Relaxed structures from a DFT study of the reaction Br* + H* → HBr(g) (recombinative desorption) at two bonded surface atoms (Si-Br and Si-H) on otherwise H-covered Si(110)

They can include metastable forms and reference structures, such as a clean host or a free molecule. Learned potentials proposed many of the starting structures, and made any amorphous part.

A slab (BrH23Si60), relaxed in r2SCAN+rVV10 with the first 24 atoms held:
84
Lattice="11.5311 0 0 0 10.8716 0 0 0 25" pbc="T T F"
H 0 0.499 6
H 3.844 0.499 6
H 7.687 0.499 6
H 1.922 3.578 6
H 5.766 3.578 6
H 9.609 3.578 6
H 0 5.934 6
H 3.844 5.934 6
H 7.687 5.934 6
H 1.922 9.014 6
H 5.766 9.014 6
H 9.609 9.014 6
Si 0 1.359 7.217
Si 3.844 1.359 7.217
Si 7.687 1.359 7.217
Si 1.922 2.718 7.217
Si 5.766 2.718 7.217
Si 9.609 2.718 7.217
Si 0 6.795 7.217
Si 3.844 6.795 7.217
Si 7.687 6.795 7.217
Si 1.922 8.154 7.217
Si 5.766 8.154 7.217
Si 9.609 8.154 7.217
Si 0 0 9.13
Si 3.845 0 9.129
Si 7.686 0 9.129
Si 1.923 4.079 9.128
Si 5.765 4.078 9.133
Si 9.607 4.079 9.128
Si 0 5.432 9.127
Si 3.844 5.436 9.131
Si 7.687 5.436 9.131
Si 1.922 9.514 9.129
Si 5.765 9.512 9.131
Si 9.608 9.513 9.129
Si -0.001 1.37 11.041
Si 3.844 1.363 11.045
Si 7.686 1.363 11.045
Si 1.923 2.724 11.049
Si 9.606 2.724 11.049
Si -0.001 6.788 11.045
Si 1.919 8.147 11.042
Si 5.765 8.148 11.049
Si 9.611 8.147 11.042
Si 5.765 2.723 11.059
Si 3.843 6.79 11.055
Si 7.686 6.79 11.054
Si 1.91 9.517 12.948
Si 9.619 9.517 12.949
Si 3.84 10.857 12.948
Si 7.69 10.857 12.948
Si -0.001 0.015 12.956
Si 1.922 4.077 12.974
Si 5.765 4.088 12.989
Si 9.608 4.077 12.974
Si -0.001 5.437 12.973
Si 3.838 5.443 12.988
Si 7.692 5.443 12.988
Si 5.765 9.503 12.968
Si 5.765 2.642 14.848
Si 3.826 1.336 14.864
Si 7.704 1.336 14.865
Si -0.001 1.367 14.878
Si 1.923 2.707 14.883
Si 9.606 2.707 14.883
Si -0.001 6.818 14.874
Si 3.826 6.829 14.89
Si 7.703 6.828 14.889
Si 5.765 8.149 14.891
Si 1.911 8.172 14.865
Si 9.618 8.172 14.866
H 3.85 0.472 16.083
H 7.68 0.472 16.083
H 11.53 0.484 16.084
H 1.936 3.573 16.1
H 9.593 3.573 16.1
H 0 5.951 16.092
H 3.773 5.979 16.112
H 7.756 5.977 16.111
H 5.765 9.039 16.092
H 1.902 9.053 16.072
H 9.627 9.053 16.073
Br 5.763 3.785 16.799

A slab (H22Si60), relaxed in r2SCAN+rVV10 with the first 24 atoms held:
82
Lattice="11.5311 0 0 0 10.8716 0 0 0 25" pbc="T T F"
H 0 0.499 6
H 3.844 0.499 6
H 7.687 0.499 6
H 1.922 3.578 6
H 5.766 3.578 6
H 9.609 3.578 6
H 0 5.934 6
H 3.844 5.934 6
H 7.687 5.934 6
H 1.922 9.014 6
H 5.766 9.014 6
H 9.609 9.014 6
Si 0 1.359 7.217
Si 3.844 1.359 7.217
Si 7.687 1.359 7.217
Si 1.922 2.718 7.217
Si 5.766 2.718 7.217
Si 9.609 2.718 7.217
Si 0 6.795 7.217
Si 3.844 6.795 7.217
Si 7.687 6.795 7.217
Si 1.922 8.154 7.217
Si 5.766 8.154 7.217
Si 9.609 8.154 7.217
Si 7.685 0.006 9.13
Si 1.925 4.08 9.123
Si 5.767 4.073 9.137
Si 9.61 4.077 9.129
Si 0.001 5.435 9.128
Si 3.849 5.434 9.13
Si 7.688 5.432 9.13
Si 1.92 9.514 9.13
Si 5.77 9.513 9.129
Si 9.601 9.513 9.131
Si 3.844 10.865 9.129
Si 11.527 10.869 9.13
Si 3.852 1.371 11.046
Si 7.683 1.363 11.049
Si 11.527 1.364 11.043
Si 1.92 2.721 11.039
Si 3.853 6.796 11.046
Si 11.527 6.808 11.036
Si 5.777 8.146 11.041
Si 1.928 8.153 11.047
Si 5.767 2.734 11.078
Si 9.604 2.723 11.05
Si 7.684 6.772 11.062
Si 9.601 8.152 11.051
Si 1.897 4.131 12.919
Si 0.008 0.004 12.959
Si 7.704 0.016 12.972
Si 9.597 4.076 12.976
Si 3.842 5.446 12.971
Si 7.655 5.411 12.996
Si 11.497 5.462 12.956
Si 1.916 9.51 12.97
Si 5.807 9.496 12.961
Si 9.613 9.516 12.968
Si 3.872 10.821 12.968
Si 5.718 4.029 13.052
Si 4.044 1.728 14.451
Si 1.968 2.741 14.81
Si 0.046 1.378 14.861
Si 7.658 1.404 14.86
Si 9.628 2.694 14.877
Si 3.838 6.807 14.885
Si 7.685 6.796 14.896
Si 11.523 6.81 14.879
Si 1.918 8.148 14.881
Si 5.766 8.142 14.881
Si 9.602 8.151 14.88
Si 5.851 2.909 15.183
H 2.051 3.595 16.032
H 0.085 0.517 16.081
H 7.71 0.511 16.061
H 9.637 3.575 16.086
H 3.832 5.938 16.099
H 7.701 5.943 16.121
H 11.528 5.922 16.081
H 1.919 9.039 16.084
H 5.754 9.044 16.075
H 9.6 9.026 16.091
